Relaxed structures from a DFT study of an adlayer of iPr-amd on Co/Si-terminated CoSi(100)

They can include metastable forms and reference structures, such as a clean host or a free molecule. Learned potentials proposed many of the starting structures, and made any amorphous part.

A slab (C16Co64H34N4Si64), relaxed in rev-vdW-DF2 with the first 64 atoms held:
182
Lattice="12.4992 0 0 0 12.4992 0 0 0 25" pbc="T T F"
Co 0 2.219 6
Co 6.25 2.219 6
Co 3.125 5.344 6
Co 9.374 5.344 6
Co 0 8.469 6
Co 6.25 8.469 6
Co 3.125 11.594 6
Co 9.374 11.594 6
Si 0.983 0 6.055
Si 7.232 0 6.055
Si 4.107 3.125 6.055
Si 10.357 3.125 6.055
Si 0.983 6.25 6.055
Si 7.232 6.25 6.055
Si 4.107 9.374 6.055
Si 10.357 9.374 6.055
Si 4.687 0.58 6.874
Si 10.937 0.58 6.874
Co 2.468 1.562 6.929
Co 8.718 1.562 6.929
Si 1.562 3.704 6.874
Si 7.812 3.704 6.874
Co 5.593 4.687 6.929
Co 11.842 4.687 6.929
Si 4.687 6.829 6.874
Si 10.937 6.829 6.874
Co 2.468 7.812 6.929
Co 8.718 7.812 6.929
Si 1.562 9.954 6.874
Si 7.812 9.954 6.874
Co 5.593 10.937 6.929
Co 11.842 10.937 6.929
Co 4.687 2.468 8.21
Co 10.937 2.468 8.21
Co 1.562 5.593 8.21
Co 7.812 5.593 8.21
Co 4.687 8.718 8.21
Co 10.937 8.718 8.21
Co 1.562 11.842 8.21
Co 7.812 11.842 8.21
Si 0.58 1.562 8.264
Si 6.829 1.562 8.264
Si 3.704 4.687 8.264
Si 9.954 4.687 8.264
Si 0.58 7.812 8.264
Si 6.829 7.812 8.264
Si 3.704 10.937 8.264
Si 9.954 10.937 8.264
Co 5.344 0 9.139
Co 11.594 0 9.139
Si 3.125 0.983 9.084
Si 9.374 0.983 9.084
Co 2.219 3.125 9.139
Co 8.469 3.125 9.139
Si 0 4.107 9.084
Si 6.25 4.107 9.084
Co 5.344 6.25 9.139
Co 11.594 6.25 9.139
Si 3.125 7.232 9.084
Si 9.374 7.232 9.084
Co 2.219 9.374 9.139
Co 8.469 9.374 9.139
Si 0 10.357 9.084
Si 6.25 10.357 9.084
Co 0.012 2.215 10.427
Co 6.261 2.223 10.426
Co 3.141 5.348 10.425
Co 9.387 5.337 10.421
Co 0.012 8.464 10.427
Co 6.261 8.473 10.426
Co 3.14 11.598 10.425
Co 9.387 11.587 10.421
Si 0.99 0 10.495
Si 4.107 3.122 10.496
Si 10.358 3.122 10.491
Si 0.99 6.25 10.495
Si 7.231 6.245 10.483
Si 4.107 9.372 10.495
Si 10.358 9.372 10.491
Si 7.231 12.495 10.483
Si 4.703 0.564 11.333
Si 10.94 0.569 11.3
Co 2.493 1.525 11.334
Co 8.734 1.522 11.302
Si 1.572 3.708 11.286
Si 7.824 3.685 11.297
Co 5.593 4.689 11.342
Co 11.861 4.666 11.303
Si 4.703 6.814 11.333
Si 10.94 6.818 11.3
Co 2.493 7.775 11.334
Co 8.734 7.772 11.302
Si 7.824 9.935 11.297
Si 1.572 9.958 11.286
Co 5.593 10.939 11.342
Co 11.86 10.915 11.303
Co 4.702 2.465 12.605
Co 10.977 2.491 12.61
Co 1.628 5.636 12.621
Co 7.857 5.591 12.593
Co 4.702 8.715 12.604
Co 10.977 8.741 12.61
Co 7.857 11.84 12.593
Co 1.627 11.885 12.621
Si 6.834 1.514 12.805
Si 0.603 1.554 12.799
Si 0.603 7.803 12.799
Si 6.834 7.763 12.805
Si 3.739 4.689 12.859
Si 9.979 4.661 12.853
Si 3.739 10.939 12.859
Si 9.979 10.911 12.853
Co 8.454 3.046 13.399
Co 2.213 3.102 13.351
Si 6.332 4.003 13.449
Si 0.102 4.08 13.445
Co 11.587 6.2 13.404
Co 8.454 9.296 13.399
Co 2.212 9.352 13.351
Si 0.102 10.33 13.444
Si 6.332 10.253 13.449
Co 11.587 12.45 13.404
Si 9.472 0.93 13.461
Si 9.472 7.179 13.461
Si 3.247 0.932 13.626
Co 5.373 6.14 13.561
Si 3.248 7.182 13.626
Co 5.373 12.389 13.561
H 1.145 1.257 15.236
H 1.144 7.498 15.237
H 7.316 5.94 15.299
H 7.316 12.195 15.297
N 5.346 0.194 15.472
N 3.123 0.844 15.457
N 5.348 6.448 15.472
N 3.125 7.097 15.456
C 4.282 0.618 16.138
C 1.822 1.151 16.102
H 7.291 2.007 16.111
C 6.656 6.186 16.143
C 4.285 6.875 16.137
C 1.824 7.401 16.102
H 7.302 8.255 16.106
C 6.655 12.434 16.142
H 2.284 3.27 16.207
H 2.274 9.522 16.195
H 1.212 5.337 16.265
H 1.199 11.589 16.255
H 6.136 4.105 16.449
H 6.143 10.35 16.442
C 7.315 1.149 16.802
C 1.76 2.509 16.81
C 7.323 7.399 16.799
C 1.755 8.761 16.803
H 0.707 2.82 16.897
C 1.245 6.232 16.901
H 0.701 9.068 16.89
C 1.234 12.482 16.895
H 8.375 0.91 16.987
C 6.627 4.92 17.005
H 8.381 7.155 16.984
C 6.633 11.164 16.999
H 0.201 0.231 17.184
H 7.659 4.602 17.223
H 0.211 6.476 17.194
H 7.667 10.85 17.213
C 4.333 0.949 17.609
C 4.338 7.217 17.606
H 4.539 2.025 17.73
H 4.545 8.294 17.718
H 6.87 1.455 17.758
H 2.193 2.507 17.82
H 1.802 5.987 17.817
H 6.88 7.71 17.754
H 2.189 8.768 17.813
H 1.786 12.23 17.812
H 6.104 5.04 17.965
H 6.113 11.279 17.961
H 5.114 0.395 18.127
H 3.382 0.738 18.103
H 5.12 6.667 18.127
H 3.389 7.01 18.103

A slab (C16Co64H34N4Si64), relaxed in rev-vdW-DF2 with the first 64 atoms held:
182
Lattice="12.4992 0 0 0 12.4992 0 0 0 25" pbc="T T F"
Co 0 2.219 6
Co 6.25 2.219 6
Co 3.125 5.344 6
Co 9.374 5.344 6
Co 0 8.469 6
Co 6.25 8.469 6
Co 3.125 11.594 6
Co 9.374 11.594 6
Si 0.983 0 6.055
Si 7.232 0 6.055
Si 4.107 3.125 6.055
Si 10.357 3.125 6.055
Si 0.983 6.25 6.055
Si 7.232 6.25 6.055
Si 4.107 9.374 6.055
Si 10.357 9.374 6.055
Si 4.687 0.58 6.874
Si 10.937 0.58 6.874
Co 2.468 1.562 6.929
Co 8.718 1.562 6.929
Si 1.562 3.704 6.874
Si 7.812 3.704 6.874
Co 5.593 4.687 6.929
Co 11.842 4.687 6.929
Si 4.687 6.829 6.874
Si 10.937 6.829 6.874
Co 2.468 7.812 6.929
Co 8.718 7.812 6.929
Si 1.562 9.954 6.874
Si 7.812 9.954 6.874
Co 5.593 10.937 6.929
Co 11.842 10.937 6.929
Co 4.687 2.468 8.21
Co 10.937 2.468 8.21
Co 1.562 5.593 8.21
Co 7.812 5.593 8.21
Co 4.687 8.718 8.21
Co 10.937 8.718 8.21
Co 1.562 11.842 8.21
Co 7.812 11.842 8.21
Si 0.58 1.562 8.264
Si 6.829 1.562 8.264
Si 3.704 4.687 8.264
Si 9.954 4.687 8.264
Si 0.58 7.812 8.264
Si 6.829 7.812 8.264
Si 3.704 10.937 8.264
Si 9.954 10.937 8.264
Co 5.344 0 9.139
Co 11.594 0 9.139
Si 3.125 0.983 9.084
Si 9.374 0.983 9.084
Co 2.219 3.125 9.139
Co 8.469 3.125 9.139
Si 0 4.107 9.084
Si 6.25 4.107 9.084
Co 5.344 6.25 9.139
Co 11.594 6.25 9.139
Si 3.125 7.232 9.084
Si 9.374 7.232 9.084
Co 2.219 9.374 9.139
Co 8.469 9.374 9.139
Si 0 10.357 9.084
Si 6.25 10.357 9.084
Co 0.014 2.215 10.427
Co 6.26 2.223 10.427
Co 3.141 5.348 10.425
Co 9.387 5.337 10.421
Co 0.014 8.465 10.427
Co 6.26 8.472 10.427
Co 3.141 11.598 10.425
Co 9.387 11.587 10.421
Si 0.99 0.001 10.494
Si 4.107 3.121 10.496
Si 10.358 3.122 10.49
Si 7.231 6.245 10.483
Si 0.99 6.25 10.494
Si 4.107 9.371 10.496
Si 10.358 9.372 10.49
Si 7.231 12.494 10.483
Si 4.703 0.564 11.333
Si 10.94 0.569 11.299
Co 2.492 1.526 11.337
Co 8.734 1.522 11.302
Si 1.573 3.706 11.29
Si 7.825 3.685 11.296
Co 5.593 4.688 11.341
Co 11.858 4.667 11.3
Si 4.703 6.814 11.333
Si 10.94 6.819 11.299
Co 2.493 7.776 11.337
Co 8.734 7.772 11.302
Si 7.825 9.935 11.296
Si 1.573 9.956 11.29
Co 5.593 10.938 11.341
Co 11.859 10.916 11.301
Co 4.701 2.465 12.608
Co 10.977 2.492 12.61
Co 1.626 5.632 12.616
Co 7.857 5.59 12.592
Co 4.701 8.715 12.608
Co 10.977 8.742 12.61
Co 7.857 11.84 12.592
Co 1.626 11.882 12.616
Si 6.835 1.512 12.805
Si 0.604 1.554 12.801
Si 0.604 7.803 12.801
Si 6.835 7.761 12.805
Si 3.737 4.687 12.855
Si 9.979 4.662 12.854
Si 3.737 10.937 12.855
Si 9.979 10.911 12.854
Co 8.454 3.046 13.398
Co 2.21 3.099 13.364
Si 6.332 4.001 13.446
Si 0.096 4.085 13.439
Co 11.587 6.202 13.405
Co 2.21 9.349 13.364
Co 8.454 9.295 13.398
Si 0.096 10.335 13.439
Si 6.332 10.251 13.446
Co 11.587 12.452 13.405
Si 9.472 0.929 13.46
Si 9.472 7.178 13.46
Si 3.25 0.928 13.631
Co 5.376 6.139 13.557
Si 3.25 7.178 13.631
Co 5.376 12.389 13.557
H 1.108 1.07 15.238
H 1.109 7.321 15.238
H 7.3 5.865 15.313
H 7.3 12.114 15.313
N 5.336 0.141 15.475
N 3.104 0.756 15.459
N 5.336 6.39 15.475
N 3.104 7.005 15.459
H 2.143 3.246 15.737
H 2.144 9.495 15.739
H 7.317 1.937 15.993
H 7.317 8.187 15.993
C 4.246 0.479 16.148
C 1.813 1.126 16.087
C 4.245 6.727 16.148
C 1.814 7.376 16.087
C 6.642 6.134 16.151
C 6.642 12.384 16.151
C 1.777 2.584 16.549
H 6.088 4.08 16.583
C 1.779 8.833 16.55
H 6.087 10.33 16.583
C 7.296 1.136 16.748
C 7.295 7.385 16.749
H 0.741 2.881 16.775
H 1.411 5.35 16.758
H 0.743 9.13 16.778
H 1.413 11.6 16.761
H 8.34 0.899 17.009
H 8.339 7.149 17.01
C 1.245 0.131 17.103
C 6.639 4.904 17.065
C 1.244 6.38 17.102
C 6.638 11.154 17.065
H 0.156 0.287 17.164
H 7.676 4.565 17.216
H 0.156 6.537 17.163
H 7.675 10.815 17.217
H 2.394 2.781 17.44
H 2.397 9.03 17.441
C 4.212 0.52 17.656
H 6.808 1.53 17.652
C 4.211 6.767 17.656
H 6.807 7.779 17.651
H 3.564 1.322 18.02
H 3.82 5.814 18.044
H 3.563 7.568 18.02
H 3.82 12.067 18.045
H 1.65 0.241 18.117
H 5.205 0.669 18.077
H 6.197 5.081 18.055
H 1.649 6.489 18.116
H 5.204 6.916 18.077
H 6.196 11.332 18.055

A slab (C16Co64H34N4Si64), relaxed in rev-vdW-DF2 with the first 64 atoms held:
182
Lattice="12.4992 0 0 0 12.4992 0 0 0 25" pbc="T T F"
Co 0 2.219 6
Co 6.25 2.219 6
Co 3.125 5.344 6
Co 9.374 5.344 6
Co 0 8.469 6
Co 6.25 8.469 6
Co 3.125 11.594 6
Co 9.374 11.594 6
Si 0.983 0 6.055
Si 7.232 0 6.055
Si 4.107 3.125 6.055
Si 10.357 3.125 6.055
Si 0.983 6.25 6.055
Si 7.232 6.25 6.055
Si 4.107 9.374 6.055
Si 10.357 9.374 6.055
Si 4.687 0.58 6.874
Si 10.937 0.58 6.874
Co 2.468 1.562 6.929
Co 8.718 1.562 6.929
Si 1.562 3.704 6.874
Si 7.812 3.704 6.874
Co 5.593 4.687 6.929
Co 11.842 4.687 6.929
Si 4.687 6.829 6.874
Si 10.937 6.829 6.874
Co 2.468 7.812 6.929
Co 8.718 7.812 6.929
Si 1.562 9.954 6.874
Si 7.812 9.954 6.874
Co 5.593 10.937 6.929
Co 11.842 10.937 6.929
Co 4.687 2.468 8.21
Co 10.937 2.468 8.21
Co 1.562 5.593 8.21
Co 7.812 5.593 8.21
Co 4.687 8.718 8.21
Co 10.937 8.718 8.21
Co 1.562 11.842 8.21
Co 7.812 11.842 8.21
Si 0.58 1.562 8.264
Si 6.829 1.562 8.264
Si 3.704 4.687 8.264
Si 9.954 4.687 8.264
Si 0.58 7.812 8.264
Si 6.829 7.812 8.264
Si 3.704 10.937 8.264
Si 9.954 10.937 8.264
Co 5.344 0 9.139
Co 11.594 0 9.139
Si 3.125 0.983 9.084
Si 9.374 0.983 9.084
Co 2.219 3.125 9.139
Co 8.469 3.125 9.139
Si 0 4.107 9.084
Si 6.25 4.107 9.084
Co 5.344 6.25 9.139
Co 11.594 6.25 9.139
Si 3.125 7.232 9.084
Si 9.374 7.232 9.084
Co 2.219 9.374 9.139
Co 8.469 9.374 9.139
Si 0 10.357 9.084
Si 6.25 10.357 9.084
Co 0.016 2.222 10.424
Co 6.262 2.212 10.421
Co 3.136 5.348 10.426
Co 9.387 5.34 10.427
Co 0.017 8.474 10.425
Co 6.262 8.462 10.421
Co 3.135 11.597 10.427
Co 9.388 11.59 10.428
Si 4.106 3.12 10.483
Si 10.364 3.124 10.494
Si 0.982 6.247 10.495
Si 7.234 6.247 10.491
Si 4.106 9.37 10.483
Si 10.364 9.375 10.495
Si 0.982 12.496 10.497
Si 7.233 12.496 10.49
Si 4.699 0.56 11.297
Si 10.949 0.582 11.291
Co 8.734 1.542 11.3
Co 2.468 1.563 11.343
Si 1.578 3.688 11.332
Si 7.815 3.694 11.299
Co 5.609 4.647 11.302
Co 11.867 4.649 11.334
Si 4.7 6.81 11.297
Si 10.946 6.832 11.286
Co 2.469 7.814 11.341
Co 8.735 7.79 11.303
Si 1.578 9.94 11.333
Si 7.816 9.943 11.3
Co 5.609 10.897 11.302
Co 11.867 10.901 11.337
Co 4.731 2.466 12.592
Co 11 2.508 12.618
Co 1.577 5.59 12.603
Co 7.853 5.617 12.611
Co 4.733 8.715 12.592
Co 11.002 8.758 12.615
Co 1.576 11.839 12.61
Co 7.852 11.866 12.609
Si 3.709 4.638 12.804
Si 9.978 4.679 12.799
Si 3.71 10.887 12.805
Si 9.978 10.928 12.8
Si 6.854 1.538 12.853
Si 0.611 1.56 12.861
Si 0.615 7.814 12.854
Si 6.855 7.786 12.854
Si 3.207 0.879 13.45
Si 9.468 0.959 13.436
Co 8.461 3.077 13.404
Co 5.329 6.171 13.399
Co 11.588 6.227 13.352
Si 3.208 7.126 13.447
Si 9.477 7.207 13.447
Co 8.463 9.325 13.406
Co 5.329 12.42 13.398
Co 11.582 12.472 13.367
Si 6.347 4.055 13.461
Si 6.348 10.303 13.46
Co 2.247 3.015 13.559
Si 0.121 4.054 13.622
Co 2.252 9.265 13.558
Si 0.125 10.301 13.631
H 10.506 4.316 15.235
H 10.475 10.404 15.235
H 4.194 2.83 15.292
H 4.179 9.007 15.315
N 2.224 3.329 15.468
N -0.001 3.969 15.452
N 2.212 9.521 15.476
N 12.475 10.119 15.458
H 11.495 0.093 15.726
H 4.189 11.332 15.976
C 3.535 3.075 16.138
C 1.162 3.759 16.133
C 11.195 4.261 16.096
H 4.16 5.151 16.101
H 11.568 6.396 16.093
C 1.119 9.853 16.148
C 11.179 10.474 16.084
C 3.52 9.28 16.152
H 10.649 2.188 16.334
H 3.026 0.992 16.454
C 11.127 11.933 16.539
H 2.98 7.227 16.596
C 4.166 10.539 16.74
C 4.199 4.292 16.789
C 11.104 5.642 16.754
H 10.792 8.448 16.765
H 10.086 12.223 16.756
C 10.643 3.107 16.935
H 10.044 5.915 16.877
C 3.513 1.812 17.004
H 5.263 4.058 16.958
H 5.209 10.31 17.01
C 3.525 8.056 17.075
C 10.621 9.479 17.105
H 4.547 1.501 17.223
H 9.598 3.328 17.202
H 4.564 7.724 17.229
H 9.532 9.629 17.17
H 11.735 12.142 17.433
C 1.222 4.122 17.596
H 3.67 10.941 17.636
H 1.46 5.194 17.691
H 11.585 5.702 17.74
C 1.085 9.902 17.656
H 3.768 4.593 17.753
H 11.192 2.915 17.869
H 2.99 1.935 17.963
H 0.43 10.7 18.014
H 1.989 3.558 18.127
H 0.267 3.951 18.096
H 3.082 8.237 18.064
H 0.704 8.949 18.052
H 11.029 9.594 18.117
H 2.077 10.065 18.076

A slab (C24Co64H51N6Si64), relaxed in rev-vdW-DF2 with the first 64 atoms held:
209
Lattice="12.4992 0 0 0 12.4992 0 0 0 25" pbc="T T F"
Co 0 2.219 6
Co 6.25 2.219 6
Co 3.125 5.344 6
Co 9.374 5.344 6
Co 0 8.469 6
Co 6.25 8.469 6
Co 3.125 11.594 6
Co 9.374 11.594 6
Si 0.983 0 6.055
Si 7.232 0 6.055
Si 4.107 3.125 6.055
Si 10.357 3.125 6.055
Si 0.983 6.25 6.055
Si 7.232 6.25 6.055
Si 4.107 9.374 6.055
Si 10.357 9.374 6.055
Si 4.687 0.58 6.874
Si 10.937 0.58 6.874
Co 2.468 1.562 6.929
Co 8.718 1.562 6.929
Si 1.562 3.704 6.874
Si 7.812 3.704 6.874
Co 5.593 4.687 6.929
Co 11.842 4.687 6.929
Si 4.687 6.829 6.874
Si 10.937 6.829 6.874
Co 2.468 7.812 6.929
Co 8.718 7.812 6.929
Si 1.562 9.954 6.874
Si 7.812 9.954 6.874
Co 5.593 10.937 6.929
Co 11.842 10.937 6.929
Co 4.687 2.468 8.21
Co 10.937 2.468 8.21
Co 1.562 5.593 8.21
Co 7.812 5.593 8.21
Co 4.687 8.718 8.21
Co 10.937 8.718 8.21
Co 1.562 11.842 8.21
Co 7.812 11.842 8.21
Si 0.58 1.562 8.264
Si 6.829 1.562 8.264
Si 3.704 4.687 8.264
Si 9.954 4.687 8.264
Si 0.58 7.812 8.264
Si 6.829 7.812 8.264
Si 3.704 10.937 8.264
Si 9.954 10.937 8.264
Co 5.344 0 9.139
Co 11.594 0 9.139
Si 3.125 0.983 9.084
Si 9.374 0.983 9.084
Co 2.219 3.125 9.139
Co 8.469 3.125 9.139
Si 0 4.107 9.084
Si 6.25 4.107 9.084
Co 5.344 6.25 9.139
Co 11.594 6.25 9.139
Si 3.125 7.232 9.084
Si 9.374 7.232 9.084
Co 2.219 9.374 9.139
Co 8.469 9.374 9.139
Si 0 10.357 9.084
Si 6.25 10.357 9.084
Co 0.009 2.215 10.434
Co 6.279 2.209 10.419
Co 3.135 5.332 10.412
Co 9.392 5.344 10.427
Co 0.006 8.482 10.425
Co 6.272 8.472 10.418
Co 3.132 11.604 10.422
Co 9.392 11.598 10.437
Si 0.975 0.012 10.496
Si 4.112 3.117 10.469
Si 10.365 3.099 10.516
Si 0.976 6.241 10.476
Si 7.24 6.254 10.481
Si 4.111 9.374 10.476
Si 10.355 9.392 10.497
Si 7.244 12.483 10.511
Si 4.707 0.566 11.281
Co 2.47 1.563 11.344
Si 1.572 3.675 11.325
Si 7.836 3.692 11.29
Co 11.863 4.631 11.341
Co 5.617 4.658 11.276
Si 4.688 6.814 11.277
Si 10.956 6.828 11.28
Co 2.47 7.785 11.281
Co 8.718 7.828 11.328
Si 1.566 9.95 11.29
Co 5.621 10.89 11.319
Si 10.954 0.561 11.365
Co 8.754 1.514 11.352
Si 7.824 9.942 11.35
Co 11.837 10.942 11.361
Co 4.753 2.484 12.561
Co 1.581 5.595 12.564
Co 7.846 5.627 12.6
Co 4.724 8.711 12.562
Co 10.966 8.745 12.618
Co 7.843 11.823 12.638
Co 1.6 11.864 12.603
Co 10.993 2.463 12.658
Si 3.713 4.665 12.744
Si 6.873 1.534 12.825
Si 9.983 4.646 12.82
Si 6.828 7.795 12.814
Si 3.73 10.931 12.761
Si 0.599 1.54 12.883
Si 0.612 7.788 12.858
Si 9.935 10.886 12.891
Co 11.581 6.193 13.344
Si 3.244 0.918 13.445
Co 8.462 3.088 13.382
Si 6.35 4.061 13.397
Co 5.313 6.176 13.381
Si 9.466 7.148 13.396
Si 3.189 7.17 13.42
Co 2.224 9.32 13.377
Co 5.34 12.458 13.361
Co 2.31 3.037 13.536
Si 0.11 10.268 13.457
Si 0.199 4.04 13.641
Co 8.413 9.227 13.641
Si 6.293 10.299 13.629
Co 11.605 12.365 13.599
Si 9.484 0.907 13.66
H 3.912 10.062 14.966
H 4.524 3.213 15.13
H 11.106 5.38 15.224
H 7.324 0.997 15.283
N 2.545 3.609 15.395
N 5.887 9.876 15.396
H 1.02 12.059 15.422
N 11.541 0.068 15.534
N 9.331 0.754 15.5
N 0.353 4.341 15.461
H 9.945 8.334 15.645
N 8.067 9.124 15.572
H 8.366 3.248 15.678
H 4.236 5.639 15.86
C 4.503 10.026 15.902
C 3.903 3.491 15.997
H 4.694 12.163 15.969
C 8.039 1.134 16.116
H 1.234 1.738 16.107
C 1.549 4.154 16.073
C 11.776 5.136 16.09
C 10.459 0.454 16.199
H 8.523 6.475 16.191
H 0.644 6.836 16.151
C 6.904 9.404 16.152
C 0.325 12.297 16.243
H 4.291 7.883 16.27
H 11.461 7.257 16.432
C 9.161 8.539 16.389
H 3.706 1.403 16.482
C 7.972 2.612 16.498
H 10.688 3.331 16.479
H 5.612 4.717 16.49
C 4.513 4.8 16.52
H 2.809 8.833 16.471
H 0.006 10.169 16.517
C 4.245 11.363 16.578
H 3.161 11.546 16.617
H 6.927 2.91 16.663
C 12.222 6.501 16.652
C 3.896 8.833 16.657
H 10.123 10.416 16.762
C 0.928 1.041 16.897
C 4.057 2.321 16.965
C 10.922 4.264 17.009
C 8.793 7.181 16.995
H 7.747 11.669 16.995
C 0.315 11.04 17.117
C 7.512 0.218 17.224
H 5.121 2.191 17.209
H 6.42 0.318 17.256
H 9.978 4.761 17.264
C 9.831 9.53 17.341
H 8.539 2.846 17.411
H 1.825 0.756 17.465
C 1.707 4.563 17.52
H 9.66 6.78 17.535
H 1.338 10.846 17.475
H 0.262 1.583 17.579
H 4.229 5.051 17.552
H 2.066 5.598 17.603
C 6.641 9.227 17.632
H 4.639 11.433 17.605
C 10.415 0.551 17.707
H 12.388 6.494 17.739
H 7.96 7.214 17.704
H 4.047 8.874 17.744
H 10.746 9.076 17.75
H 6.118 8.28 17.821
H 3.516 2.437 17.915
H 9.939 1.487 18.024
H 2.423 3.917 18.029
H 11.432 4.006 17.951
H 6.005 10.039 17.999
H 12.161 11.102 17.996
H 0.758 4.493 18.056
H 9.832 12.22 18.123
H 7.889 0.467 18.224
H 11.405 0.507 18.154
H 7.554 9.224 18.222
H 9.221 9.857 18.194

A slab (C24Co64H51N6Si64), relaxed in rev-vdW-DF2 with the first 64 atoms held:
209
Lattice="12.4992 0 0 0 12.4992 0 0 0 25" pbc="T T F"
Co 0 2.219 6
Co 6.25 2.219 6
Co 3.125 5.344 6
Co 9.374 5.344 6
Co 0 8.469 6
Co 6.25 8.469 6
Co 3.125 11.594 6
Co 9.374 11.594 6
Si 0.983 0 6.055
Si 7.232 0 6.055
Si 4.107 3.125 6.055
Si 10.357 3.125 6.055
Si 0.983 6.25 6.055
Si 7.232 6.25 6.055
Si 4.107 9.374 6.055
Si 10.357 9.374 6.055
Si 4.687 0.58 6.874
Si 10.937 0.58 6.874
Co 2.468 1.562 6.929
Co 8.718 1.562 6.929
Si 1.562 3.704 6.874
Si 7.812 3.704 6.874
Co 5.593 4.687 6.929
Co 11.842 4.687 6.929
Si 4.687 6.829 6.874
Si 10.937 6.829 6.874
Co 2.468 7.812 6.929
Co 8.718 7.812 6.929
Si 1.562 9.954 6.874
Si 7.812 9.954 6.874
Co 5.593 10.937 6.929
Co 11.842 10.937 6.929
Co 4.687 2.468 8.21
Co 10.937 2.468 8.21
Co 1.562 5.593 8.21
Co 7.812 5.593 8.21
Co 4.687 8.718 8.21
Co 10.937 8.718 8.21
Co 1.562 11.842 8.21
Co 7.812 11.842 8.21
Si 0.58 1.562 8.264
Si 6.829 1.562 8.264
Si 3.704 4.687 8.264
Si 9.954 4.687 8.264
Si 0.58 7.812 8.264
Si 6.829 7.812 8.264
Si 3.704 10.937 8.264
Si 9.954 10.937 8.264
Co 5.344 0 9.139
Co 11.594 0 9.139
Si 3.125 0.983 9.084
Si 9.374 0.983 9.084
Co 2.219 3.125 9.139
Co 8.469 3.125 9.139
Si 0 4.107 9.084
Si 6.25 4.107 9.084
Co 5.344 6.25 9.139
Co 11.594 6.25 9.139
Si 3.125 7.232 9.084
Si 9.374 7.232 9.084
Co 2.219 9.374 9.139
Co 8.469 9.374 9.139
Si 0 10.357 9.084
Si 6.25 10.357 9.084
Co 0.008 2.215 10.434
Co 6.278 2.207 10.418
Co 3.135 5.329 10.413
Co 9.392 5.345 10.427
Co 0.006 8.481 10.426
Co 6.273 8.47 10.417
Co 3.132 11.603 10.421
Co 9.39 11.597 10.438
Si 0.974 0.01 10.494
Si 4.113 3.115 10.47
Si 10.364 3.099 10.516
Si 0.977 6.239 10.477
Si 7.241 6.254 10.482
Si 4.112 9.373 10.473
Si 10.355 9.392 10.498
Si 7.243 12.481 10.515
Si 4.709 0.562 11.282
Co 8.752 1.512 11.349
Co 2.472 1.558 11.341
Si 1.573 3.672 11.325
Si 7.833 3.692 11.287
Co 11.864 4.631 11.341
Co 5.619 4.654 11.28
Si 4.689 6.808 11.277
Si 10.957 6.827 11.283
Co 2.469 7.782 11.281
Co 8.72 7.828 11.328
Si 1.567 9.949 11.288
Co 5.623 10.886 11.319
Si 10.95 0.561 11.366
Si 7.826 9.942 11.352
Co 11.835 10.944 11.36
Co 4.755 2.477 12.562
Co 1.582 5.59 12.566
Co 7.849 5.628 12.601
Co 4.722 8.704 12.555
Co 10.967 8.746 12.62
Co 7.843 11.824 12.65
Co 1.6 11.861 12.6
Co 10.992 2.465 12.655
Si 3.714 4.656 12.747
Si 6.875 1.53 12.834
Si 9.986 4.651 12.819
Si 6.828 7.792 12.81
Si 3.731 10.926 12.761
Si 0.596 1.537 12.875
Si 0.612 7.787 12.859
Si 9.935 10.889 12.896
Si 3.246 0.906 13.44
Co 8.466 3.094 13.369
Si 6.359 4.057 13.409
Co 5.314 6.17 13.381
Co 11.583 6.19 13.35
Si 3.19 7.164 13.418
Si 9.468 7.15 13.401
Co 2.226 9.318 13.373
Co 5.341 12.447 13.365
Co 2.309 3.02 13.529
Si 0.11 10.274 13.452
Si 0.203 4.034 13.64
Co 8.416 9.225 13.639
Si 6.288 10.282 13.631
Co 11.598 12.37 13.606
Si 9.479 0.923 13.667
H 3.896 9.978 14.962
H 4.514 3.168 15.1
H 11.179 5.468 15.196
H 7.364 1.26 15.306
N 2.538 3.544 15.395
N 5.874 9.798 15.384
H 1.052 12.253 15.404
N 11.547 0.109 15.539
N 9.348 0.843 15.512
N 0.364 4.326 15.46
N 8.078 9.127 15.567
H 10.016 8.489 15.661
H 4.238 5.565 15.902
C 4.492 9.937 15.896
C 3.901 3.416 15.982
H 4.673 12.073 15.962
H 8.3 3.333 16.1
C 1.551 4.092 16.079
C 11.823 5.18 16.073
C 6.9 9.348 16.142
C 10.479 0.534 16.203
C 8.059 1.179 16.163
H 8.755 6.524 16.183
H 0.766 6.811 16.159
H 12.464 10.153 16.217
C 0.332 12.305 16.236
H 4.3 7.791 16.26
H 3.692 1.321 16.405
H 10.611 3.446 16.396
C 9.206 8.633 16.394
H 7.497 11.622 16.407
H 5.613 4.619 16.499
C 4.515 4.708 16.538
H 11.603 7.306 16.452
H 2.807 8.725 16.459
C 3.894 8.737 16.647
C 4.239 11.271 16.58
H 3.156 11.45 16.643
H 0.7 1.887 16.736
C 12.331 6.512 16.657
C 8.026 2.555 16.832
H 10.037 10.573 16.794
C 4.072 2.217 16.907
C 0.347 10.927 16.901
C 7.471 0.044 17.001
C 10.904 4.343 16.96
C 8.932 7.25 16.995
H 5.143 2.063 17.099
H 6.423 0.279 17.224
C 0.874 0.893 17.168
H 7.003 2.772 17.174
H 9.993 4.887 17.234
H 1.38 10.656 17.165
H 1.957 0.752 17.257
C 9.778 9.67 17.363
C 1.706 4.455 17.539
H 4.237 4.931 17.578
H 9.806 6.925 17.573
C 6.634 9.14 17.617
H 4.654 11.343 17.598
C 10.505 0.723 17.703
H 8.692 2.644 17.701
H 2.096 5.474 17.66
H 12.497 6.478 17.744
H 8.067 7.212 17.664
H 4.043 8.777 17.735
H 6.125 8.18 17.782
H 10.701 9.268 17.805
H 12.255 10.896 17.826
H 3.572 2.313 17.881
H 11.396 4.021 17.891
H 11.005 1.668 17.952
H 2.397 3.768 18.031
H 5.983 9.934 17.998
H 7.973 12.353 17.959
H 9.504 0.764 18.126
H 0.75 4.396 18.064
H 0.465 0.86 18.185
H 7.543 9.138 18.212
H 9.119 9.967 18.189
H 11.046 12.41 18.197
